Relaxed structures: Fm-3m NiSi2(110) on Ima2 Ca2Ga2O5(010)

4 cells of NiSi2(110) on 1 of Ca2Ga2O5(010), with [001] along [001]; the film is strained by −0.5% and −4.1% in the plane and +2.0% along its normal. The learned potential PET-MAD placed the film on the substrate, for up to three pairs of terminations. DFT then relaxed up to 6 Å on each side of the interface, with the rest of the substrate held and the rest of the film rigid, and the same atoms of each slab alone.

The interface (28 Ca, 28 Ga, 28 Ni, 70 O and 56 Si atoms), relaxed in r2SCAN+rVV10:
210
Lattice="5.3456 0 0 0 14.5744 0 0 0 46.08" pbc="T T F"
O 1.135 7.356 6.937
O 1.134 14.507 6.938
O 0.627 10.93 7.339
O 3.067 2.041 7.567
O 3.063 5.251 7.563
Ga 2.344 10.927 7.755
Ca 5.335 1.585 7.87
Ca 5.335 5.705 7.862
Ga 2.546 0.203 8.048
Ga 2.546 7.092 8.048
Ca 5.325 8.951 8.06
Ca 5.324 12.91 8.059
Ga 2.588 3.647 8.3
O 3.025 9.343 8.258
O 3.023 12.51 8.26
O 0.711 3.646 8.646
O 4.104 0.163 9.256
O 4.104 7.12 9.258
O 1.469 0.322 9.573
O 1.469 6.966 9.572
O 3.329 3.645 10.036
Ga 5.196 3.645 10.357
O 0.266 9.338 10.364
O 0.263 12.525 10.363
Ca 2.705 8.831 10.57
Ca 2.707 13.031 10.568
Ga 0.074 7.301 10.779
Ga 0.074 14.561 10.78
Ca 2.735 1.608 10.963
Ca 2.733 5.681 10.963
O 0.163 2.063 11.182
O 0.165 5.223 11.184
Ga 5.187 10.931 11.154
O 3.307 10.931 11.452
O 4.075 7.5 12.143
O 4.075 14.361 12.143
O 1.402 7.5 12.195
O 1.402 14.361 12.195
O 0.63 10.931 12.875
O 2.922 2.052 13.168
O 2.922 5.235 13.168
Ga 2.505 10.931 13.172
Ca 0.016 1.56 13.414
Ca 0.016 5.727 13.414
Ga 2.751 0 13.562
Ga 2.751 7.287 13.562
Ca 0.016 8.848 13.71
Ca 0.016 13.014 13.71
Ga 2.505 3.644 13.951
O 2.922 9.339 13.955
O 2.922 12.522 13.955
O 0.63 3.644 14.248
O 1.402 0.213 14.928
O 1.402 7.074 14.928
O 4.075 0.213 14.981
O 4.075 7.074 14.981
O 3.303 3.644 15.66
Ga 5.178 3.644 15.957
O 0.249 9.339 15.953
O 0.249 12.522 15.953
Ca 2.688 8.848 16.199
Ca 2.688 13.014 16.199
Ga 0.078 0 16.347
Ga 0.078 7.287 16.347
Ca 2.688 1.56 16.495
Ca 2.688 5.727 16.495
O 0.249 2.052 16.74
O 0.249 5.235 16.74
Ga 5.178 10.931 16.736
O 3.303 10.931 17.033
O 4.075 7.5 17.713
O 4.075 14.361 17.713
O 1.402 7.5 17.766
O 1.402 14.361 17.766
O 0.63 10.931 18.445
O 2.922 2.052 18.738
O 2.922 5.235 18.738
Ga 2.505 10.931 18.743
Ca 0.016 1.56 18.984
Ca 0.016 5.727 18.984
Ga 2.751 0 19.132
Ga 2.751 7.287 19.132
Ca 0.016 8.848 19.28
Ca 0.016 13.014 19.28
Ga 2.505 3.644 19.521
O 2.922 9.339 19.525
O 2.922 12.522 19.525
O 0.63 3.644 19.819
O 1.387 0.23 20.461
O 1.387 7.057 20.461
O 4.054 0.219 20.593
O 4.054 7.068 20.593
O 3.301 3.644 21.223
Ga 5.17 3.643 21.499
O 0.232 9.315 21.518
O 0.232 12.547 21.518
Ca 2.707 8.836 21.766
Ca 2.707 13.026 21.766
Ga 0.094 0.037 21.904
Ga 0.093 7.25 21.904
Ca 2.691 1.586 22.1
Ca 2.691 5.701 22.099
Ga 5.159 10.931 22.229
O 0.258 2.077 22.294
O 0.258 5.21 22.293
O 3.295 10.931 22.487
O 1.466 7.451 23.218
O 1.466 14.41 23.218
O 4.161 7.405 23.393
O 4.162 14.457 23.393
O 0.63 10.931 23.93
Ga 2.505 10.93 24.223
O 2.97 2.062 24.369
O 2.97 5.227 24.37
Ca 5.334 1.661 24.514
Ca 5.334 5.627 24.513
Ga 2.687 7.355 24.667
Ga 2.687 14.506 24.668
Ca 5.316 8.934 24.774
O 2.951 9.286 24.818
O 2.952 12.575 24.817
Ca 5.316 12.928 24.773
Ga 2.675 3.644 25.289
O 0.742 3.644 25.378
O 1.135 0.094 25.807
O 1.135 7.193 25.807
Si 0.593 3.644 27.099
Si 0.807 0.02 27.459
Si 0.807 7.268 27.459
Si 3.612 7.329 27.516
Si 0.989 10.931 27.541
Si 3.613 14.534 27.514
Si 3.401 3.644 27.617
Si 3.43 10.931 27.632
Ni 4.895 9.175 27.742
Ni 4.894 12.687 27.741
Ni 4.815 1.834 27.76
Ni 4.815 5.454 27.76
Ni 2.151 7.307 29.442
Ni 2.151 14.555 29.442
Si 0.792 1.836 29.499
Si 3.491 1.822 29.508
Si 0.791 5.452 29.499
Si 3.491 5.467 29.508
Si 0.806 9.137 29.537
Si 3.546 9.122 29.503
Si 0.806 12.725 29.537
Si 3.545 12.74 29.503
Ni 2.141 3.644 29.602
Ni 2.17 10.931 29.664
Si 0.868 0.008 31.391
Si 0.829 3.644 31.444
Si 0.868 7.28 31.392
Si 3.424 7.29 31.414
Si 3.424 14.572 31.413
Ni 4.808 1.806 31.497
Si 3.446 3.644 31.452
Ni 4.808 5.482 31.497
Ni 4.821 9.094 31.502
Si 0.839 10.931 31.477
Si 3.469 10.931 31.491
Ni 4.821 12.769 31.502
Ni 2.142 0 33.391
Si 0.765 1.823 33.392
Si 3.519 1.822 33.392
Ni 2.142 3.644 33.391
Si 0.765 5.467 33.392
Si 3.519 5.466 33.392
Ni 2.142 7.287 33.391
Si 0.765 9.11 33.392
Si 3.519 9.11 33.392
Ni 2.142 10.931 33.391
Si 0.765 12.754 33.392
Si 3.519 12.753 33.392
Si 0.829 0.003 35.3
Si 3.453 0.004 35.301
Ni 4.814 1.825 35.298
Si 0.829 3.647 35.3
Si 3.453 3.647 35.301
Ni 4.814 5.468 35.298
Si 0.829 7.29 35.3
Si 3.453 7.291 35.301
Ni 4.814 9.112 35.298
Si 0.829 10.934 35.3
Si 3.453 10.934 35.301
Ni 4.814 12.755 35.298
Ni 2.14 0.006 37.127
Ni 2.14 3.65 37.127
Ni 2.14 7.293 37.127
Ni 2.14 10.937 37.127
Si 0.769 1.829 37.281
Si 3.51 1.828 37.281
Si 0.769 5.472 37.281
Si 3.51 5.472 37.281
Si 0.769 9.116 37.281
Si 3.51 9.115 37.281
Si 0.769 12.759 37.281
Si 3.51 12.759 37.281
Ni 4.811 1.834 39.106
Ni 4.811 5.478 39.106
Ni 4.811 9.121 39.106
Ni 4.811 12.765 39.106
Si 0.917 0.01 39.209
Si 3.357 0.011 39.213
Si 0.917 3.654 39.209
Si 3.357 3.655 39.213
Si 0.917 7.298 39.209
Si 3.357 7.298 39.213
Si 0.917 10.941 39.209
Si 3.357 10.942 39.213

The strained slab of Fm-3m NiSi2(110) alone (28 Ni and 56 Si atoms), relaxed in r2SCAN+rVV10:
84
Lattice="5.3456 0 0 0 14.5744 0 0 0 25.6" pbc="T T F"
Ni 4.827 1.82 7.034
Si 0.934 3.641 6.956
Si 3.376 3.642 6.956
Ni 4.828 5.463 7.034
Si 0.934 7.285 6.956
Si 3.376 7.285 6.956
Ni 4.827 9.107 7.034
Si 0.934 10.929 6.956
Si 3.376 10.929 6.956
Ni 4.828 12.751 7.034
Si 0.934 14.573 6.956
Si 3.376 14.572 6.956
Si 0.775 1.819 8.876
Si 3.535 1.819 8.876
Si 0.775 5.463 8.876
Si 3.535 5.463 8.876
Si 0.775 9.107 8.876
Si 3.535 9.107 8.876
Si 0.775 12.75 8.876
Si 3.535 12.75 8.876
Ni 2.155 3.641 9.015
Ni 2.155 7.285 9.015
Ni 2.155 10.928 9.015
Ni 2.155 14.572 9.015
Ni 4.828 1.819 10.874
Si 0.858 3.641 10.873
Si 3.452 3.641 10.873
Ni 4.828 5.462 10.874
Si 0.858 7.284 10.873
Si 3.452 7.284 10.873
Ni 4.828 9.106 10.874
Si 0.858 10.928 10.873
Si 3.452 10.928 10.873
Ni 4.828 12.749 10.874
Si 0.858 14.571 10.873
Si 3.452 14.571 10.873
Si 0.778 1.818 12.802
Si 3.532 1.818 12.802
Ni 2.156 3.639 12.801
Si 0.778 5.462 12.802
Si 3.532 5.461 12.802
Ni 2.156 7.283 12.801
Si 0.778 9.105 12.802
Si 3.532 9.105 12.802
Ni 2.156 10.926 12.801
Si 0.778 12.749 12.802
Si 3.532 12.749 12.802
Ni 2.156 14.57 12.801
Si 0.843 -0.001 14.709
Si 3.466 -0.001 14.71
Ni 4.827 1.82 14.708
Si 0.843 3.642 14.709
Si 3.466 3.643 14.71
Ni 4.827 5.464 14.708
Si 0.843 7.286 14.709
Si 3.466 7.286 14.71
Ni 4.827 9.107 14.708
Si 0.843 10.929 14.709
Si 3.466 10.93 14.71
Ni 4.827 12.751 14.708
Ni 2.153 0.001 16.537
Ni 2.153 3.645 16.537
Ni 2.153 7.289 16.537
Ni 2.153 10.932 16.537
Si 0.782 1.824 16.691
Si 3.523 1.823 16.691
Si 0.782 5.468 16.691
Si 3.523 5.467 16.691
Si 0.782 9.111 16.691
Si 3.523 9.111 16.691
Si 0.782 12.755 16.691
Si 3.523 12.754 16.691
Ni 4.824 1.83 18.516
Ni 4.824 5.473 18.516
Ni 4.824 9.117 18.516
Ni 4.824 12.761 18.516
Si 0.93 0.006 18.618
Si 3.37 0.007 18.622
Si 0.93 3.649 18.618
Si 3.37 3.65 18.622
Si 0.93 7.293 18.618
Si 3.37 7.294 18.622
Si 0.93 10.937 18.618
Si 3.37 10.937 18.622

The interface (28 Ca, 28 Ga, 28 Ni, 70 O and 56 Si atoms), relaxed in r2SCAN+rVV10:
210
Lattice="5.3456 0 0 0 14.5744 0 0 0 46.08" pbc="T T F"
O 4.294 7.371 6.83
O 4.292 14.496 6.83
O 0.68 10.931 7.225
O 2.547 2.04 7.504
O 2.545 5.252 7.503
Ca 0.135 1.558 7.707
Ca 0.135 5.734 7.709
Ga 2.343 10.93 7.815
Ga 2.946 0.212 8.007
Ga 2.948 7.081 8.008
Ca 5.263 8.989 8.015
Ca 5.263 12.876 8.012
Ga 2.386 3.646 8.322
O 3.023 9.388 8.373
O 3.023 12.471 8.373
O 0.476 3.645 8.598
O 1.366 0.091 9.082
O 1.368 7.196 9.088
O 4.041 0.398 9.53
O 4.044 6.891 9.53
O 3.253 3.644 10.011
Ga 5.131 3.643 10.324
O 0.219 9.327 10.341
O 0.214 12.536 10.339
Ca 2.695 8.833 10.556
Ca 2.697 13.03 10.555
Ga 0.078 7.297 10.717
Ga 0.078 14.568 10.717
Ca 2.647 1.607 10.915
Ca 2.647 5.682 10.914
O 0.302 2.079 11.123
O 0.3 5.208 11.125
Ga 5.162 10.932 11.115
O 3.288 10.931 11.41
O 1.402 7.5 12.142
O 4.075 7.5 12.09
O 1.402 14.361 12.142
O 4.075 14.361 12.09
O 0.63 10.931 12.822
O 2.922 2.052 13.115
O 2.922 5.235 13.115
Ga 2.505 10.931 13.119
Ca 0.016 1.56 13.361
Ca 0.016 5.727 13.361
Ga 2.751 0 13.509
Ga 2.751 7.287 13.509
Ca 0.016 8.848 13.657
Ca 0.016 13.014 13.657
Ga 2.505 3.644 13.898
O 2.922 9.339 13.902
O 2.922 12.522 13.902
O 0.63 3.644 14.195
O 1.402 0.213 14.875
O 4.075 0.213 14.928
O 1.402 7.074 14.875
O 4.075 7.074 14.928
O 3.303 3.644 15.607
Ga 5.178 3.644 15.904
O 0.249 9.339 15.9
O 0.249 12.522 15.9
Ca 2.688 8.848 16.146
Ca 2.688 13.014 16.146
Ga 0.078 0 16.294
Ga 0.078 7.287 16.294
Ca 2.688 1.56 16.442
Ca 2.688 5.727 16.442
O 0.249 2.052 16.687
O 0.249 5.235 16.687
Ga 5.178 10.931 16.683
O 3.303 10.931 16.98
O 1.402 7.5 17.713
O 4.075 7.5 17.66
O 1.402 14.361 17.713
O 4.075 14.361 17.66
O 0.63 10.931 18.392
O 2.922 2.052 18.685
O 2.922 5.235 18.685
Ga 2.505 10.931 18.69
Ca 0.016 1.56 18.931
Ca 0.016 5.727 18.931
Ga 2.751 0 19.079
Ga 2.751 7.287 19.079
Ca 0.016 8.848 19.227
Ca 0.016 13.014 19.227
Ga 2.505 3.644 19.468
O 2.922 9.339 19.472
O 2.922 12.522 19.472
O 0.63 3.644 19.766
O 4.127 0.218 20.41
O 4.146 7.08 20.426
O 1.441 0.23 20.544
O 1.472 7.081 20.552
O 3.349 3.608 21.128
O 0.279 12.513 21.434
Ga 5.196 3.628 21.493
O 0.194 9.316 21.515
Ca 2.606 13.006 21.58
Ca 2.715 8.826 21.696
Ga 0.049 7.24 21.887
Ga 0.014 14.516 21.873
Ca 2.681 1.635 22.034
Ca 2.646 5.524 22.168
Ga 5.138 10.943 22.234
O 0.232 2.027 22.305
O 0.32 5.195 22.285
O 3.258 11.032 22.342
O 3.829 14.349 22.973
O 3.879 7.195 23.105
O 1.122 7.513 23.552
O 0.999 14.23 23.601
O 0.631 10.968 23.941
O 3.298 4.348 24.085
Ga 2.503 11.042 24.066
O 2.824 1.617 24.445
Ga 2.65 14.341 24.406
Ca 5.261 1.638 24.526
Ca 5.13 5.557 24.537
Ga 2.698 7.61 24.518
O 3.208 9.446 24.458
O 2.988 12.584 24.93
Ca 5.341 9.052 25.088
Ca 5.285 12.759 25.19
Ga 2.646 3.252 25.38
O 0.734 3.61 25.362
O 4.775 0.123 26.458
O 4.832 7.207 26.512
Si 3.055 7.177 26.795
Si 0.658 3.755 27.111
Si 0.841 0.158 27.592
Ni 2.156 2.021 27.649
Si 0.751 10.945 27.624
Si 3.578 10.926 27.639
Si 3.482 0.12 27.669
Si 3.694 3.788 27.671
Si 0.697 7.234 27.747
Ni 2.118 9.083 27.674
Ni 2.124 12.845 27.678
Ni 2.11 5.427 27.768
Si 0.892 1.94 29.54
Si 3.451 1.909 29.531
Si 3.484 9.09 29.488
Si 3.477 12.798 29.507
Ni 4.861 0.076 29.55
Si 0.869 5.466 29.624
Si 3.481 5.56 29.554
Si 0.891 9.151 29.572
Si 0.875 12.803 29.55
Ni 4.818 3.682 29.734
Ni 4.906 7.334 29.723
Ni 4.851 10.979 29.652
Si 3.591 0.046 31.499
Si 0.795 0.054 31.482
Si 0.83 3.679 31.535
Si 0.841 7.335 31.547
Si 3.561 7.342 31.532
Si 0.816 10.98 31.516
Si 3.567 10.972 31.518
Ni 2.194 12.81 31.532
Ni 2.197 1.845 31.556
Si 3.541 3.695 31.552
Ni 2.198 5.511 31.603
Ni 2.2 9.172 31.566
Ni 4.873 0.043 33.464
Si 0.903 1.865 33.465
Si 3.495 1.866 33.465
Ni 4.873 3.686 33.464
Si 0.903 5.509 33.465
Si 3.495 5.509 33.465
Ni 4.873 7.33 33.464
Si 0.903 9.152 33.465
Si 3.495 9.153 33.465
Ni 4.873 10.973 33.464
Si 0.903 12.796 33.465
Si 3.495 12.796 33.465
Si 0.838 0.046 35.374
Si 3.56 0.046 35.373
Ni 2.199 1.867 35.371
Si 0.838 3.69 35.374
Si 3.56 3.689 35.373
Ni 2.199 5.511 35.371
Si 0.838 7.333 35.374
Si 3.56 7.333 35.373
Ni 2.199 9.155 35.371
Si 0.838 10.977 35.374
Si 3.56 10.977 35.373
Ni 2.199 12.798 35.371
Ni 4.87 0.049 37.2
Ni 4.87 3.692 37.2
Ni 4.87 7.336 37.2
Ni 4.87 10.979 37.2
Si 0.894 1.871 37.354
Si 3.499 1.871 37.354
Si 0.894 5.514 37.354
Si 3.499 5.515 37.354
Si 0.894 9.158 37.354
Si 3.499 9.159 37.354
Si 0.894 12.802 37.354
Si 3.499 12.802 37.354
Ni 2.195 1.877 39.179
Ni 2.195 5.521 39.179
Ni 2.195 9.164 39.179
Ni 2.195 12.808 39.179
Si 0.741 0.054 39.286
Si 3.647 0.053 39.282
Si 0.741 3.697 39.286
Si 3.647 3.697 39.282
Si 0.741 7.341 39.286
Si 3.647 7.34 39.282
Si 0.741 10.985 39.286
Si 3.647 10.984 39.282

The interface (28 Ca, 28 Ga, 28 Ni, 70 O and 56 Si atoms), relaxed in r2SCAN+rVV10:
210
Lattice="5.3456 0 0 0 14.5744 0 0 0 46.08" pbc="T T F"
O 0.966 7.349 6.945
O 4.321 14.499 6.879
O 0.661 10.903 7.266
O 2.605 2.127 7.493
O 2.974 5.313 7.58
Ca 0.232 1.568 7.732
Ga 2.335 10.752 7.767
Ca 5.219 5.728 7.91
Ga 3.002 0.343 8.019
Ga 2.431 7.142 8.023
Ca 5.245 8.951 8.058
Ca 5.266 12.844 8.061
O 2.944 9.092 8.161
Ga 2.473 3.733 8.339
O 3.184 12.1 8.512
O 0.593 3.687 8.652
O 1.438 0.03 8.998
O 4.076 7.094 9.372
O 4.079 0.369 9.57
O 1.45 6.929 9.592
O 3.296 3.6 10.035
O 0.281 9.372 10.339
Ga 5.17 3.606 10.369
O 0.256 12.562 10.407
Ca 2.703 12.98 10.534
Ca 2.694 8.796 10.594
Ga 0.06 7.274 10.787
Ga 0.077 14.538 10.804
Ca 2.679 1.587 10.982
Ca 2.76 5.681 10.968
O 0.342 2.029 11.141
O 0.127 5.17 11.229
Ga 5.182 10.939 11.164
O 3.311 10.913 11.477
O 1.402 7.5 12.207
O 4.075 7.5 12.154
O 1.402 14.361 12.207
O 4.075 14.361 12.154
O 0.63 10.931 12.886
O 2.922 2.052 13.18
O 2.922 5.235 13.18
Ga 2.505 10.931 13.184
Ca 0.016 1.56 13.425
Ca 0.016 5.727 13.425
Ga 2.751 0 13.573
Ga 2.751 7.287 13.573
Ca 0.016 8.848 13.721
Ca 0.016 13.014 13.721
Ga 2.505 3.644 13.962
O 2.922 9.339 13.966
O 2.922 12.522 13.966
O 0.63 3.644 14.26
O 1.402 0.213 14.939
O 1.402 7.074 14.939
O 4.075 0.213 14.992
O 4.075 7.074 14.992
O 3.303 3.644 15.671
Ga 5.178 3.644 15.969
O 0.249 9.339 15.965
O 0.249 12.522 15.965
Ca 2.688 8.848 16.21
Ca 2.688 13.014 16.21
Ga 0.078 0 16.358
Ga 0.078 7.287 16.358
Ca 2.688 1.56 16.506
Ca 2.688 5.727 16.506
Ga 5.178 10.931 16.747
O 0.249 2.052 16.752
O 0.249 5.235 16.752
O 3.303 10.931 17.045
O 4.075 7.5 17.724
O 4.075 14.361 17.724
O 1.402 7.5 17.777
O 1.402 14.361 17.777
O 0.63 10.931 18.456
O 2.922 2.052 18.75
O 2.922 5.235 18.75
Ga 2.505 10.931 18.754
Ca 0.016 1.56 18.995
Ca 0.016 5.727 18.995
Ga 2.751 0 19.143
Ga 2.751 7.287 19.143
Ca 0.016 8.848 19.291
Ca 0.016 13.014 19.291
Ga 2.505 3.644 19.532
O 2.922 9.339 19.537
O 2.922 12.522 19.537
O 0.63 3.644 19.83
O 1.355 0.199 20.441
O 4.143 7.091 20.482
O 4.04 0.186 20.622
O 1.47 7.092 20.628
O 3.317 3.651 21.215
Ga 5.175 3.669 21.539
O 0.242 12.454 21.48
O 0.252 9.302 21.602
Ca 2.676 8.864 21.722
Ca 2.721 12.985 21.722
Ga 0.041 7.261 21.945
Ga 0.081 14.474 21.929
Ca 2.639 1.581 22.017
Ca 2.668 5.604 22.244
O 0.253 2.074 22.29
O 0.271 5.258 22.335
Ga 5.158 10.916 22.347
O 3.279 10.946 22.605
O 3.9 7.42 23.141
O 1.532 14.346 23.118
O 4.247 14.199 23.441
O 1.196 7.444 23.766
O 0.595 10.971 24.051
O 2.981 1.798 24.298
O 3.204 4.728 24.277
Ga 2.467 11.042 24.304
Ca 5.331 1.625 24.47
Ca 5.265 5.571 24.634
Ga 2.799 7.629 24.631
Ga 2.673 14.476 24.579
O 2.972 9.454 25.018
O 2.844 12.621 25.13
Ca 0.025 9.073 25.24
Ca 5.223 12.877 25.154
Ga 2.75 3.318 25.345
O 0.806 3.585 25.386
O 1.116 0.117 25.788
O 4.101 7.192 25.916
Si 0.915 3.837 27.111
Si 3.871 0.321 27.5
Si 1.323 0.351 27.452
Si 1.229 7.441 27.597
Si 3.789 7.375 27.588
Si 1.139 11.15 27.627
Ni 2.62 12.937 27.61
Ni 2.527 2.262 27.659
Si 4.007 3.942 27.679
Ni 2.548 9.323 27.663
Si 4.031 11.094 27.652
Ni 2.398 5.528 27.76
Ni 5.273 0.242 29.428
Si 1.285 12.98 29.425
Si 3.899 12.988 29.449
Si 1.27 2.102 29.504
Si 3.845 2.062 29.481
Si 3.821 5.646 29.518
Ni 5.178 7.499 29.498
Si 1.25 9.314 29.504
Si 3.857 9.341 29.496
Si 1.197 5.661 29.593
Ni 5.258 11.151 29.649
Ni 5.211 3.859 29.707
Si 1.177 0.225 31.398
Si 3.987 0.214 31.41
Si 1.161 7.503 31.43
Ni 2.579 12.99 31.434
Ni 2.588 2.008 31.5
Si 1.218 3.842 31.488
Si 3.91 3.855 31.514
Ni 2.563 5.704 31.508
Si 3.946 7.512 31.455
Ni 2.558 9.316 31.471
Si 1.208 11.16 31.481
Si 3.938 11.153 31.478
Ni 5.248 0.211 33.398
Si 1.278 2.033 33.399
Si 3.87 2.034 33.399
Ni 5.248 3.855 33.398
Si 1.278 5.677 33.399
Si 3.87 5.677 33.399
Ni 5.248 7.498 33.398
Si 1.278 9.32 33.399
Si 3.87 9.321 33.399
Ni 5.248 11.142 33.398
Si 1.278 12.964 33.399
Si 3.87 12.965 33.399
Si 1.213 0.214 35.307
Si 3.935 0.214 35.306
Ni 2.574 2.035 35.305
Si 1.213 3.858 35.307
Si 3.935 3.858 35.306
Ni 2.574 5.679 35.305
Si 1.213 7.502 35.307
Si 3.935 7.501 35.306
Ni 2.574 9.323 35.305
Si 1.213 11.145 35.307
Si 3.935 11.145 35.306
Ni 2.574 12.966 35.305
Ni 5.245 0.217 37.134
Ni 5.245 3.861 37.134
Ni 5.245 7.504 37.134
Ni 5.245 11.148 37.134
Si 1.27 2.039 37.288
Si 3.874 2.04 37.288
Si 1.27 5.683 37.288
Si 3.874 5.683 37.288
Si 1.27 9.326 37.288
Si 3.874 9.327 37.288
Si 1.27 12.97 37.288
Si 3.874 12.97 37.288
Ni 2.571 2.045 39.113
Ni 2.571 5.689 39.113
Ni 2.571 9.332 39.113
Ni 2.571 12.976 39.113
Si 1.116 0.222 39.22
Si 4.023 0.221 39.215
Si 1.116 3.866 39.22
Si 4.023 3.865 39.215
Si 1.116 7.509 39.22
Si 4.023 7.508 39.215
Si 1.116 11.153 39.22
Si 4.023 11.152 39.215
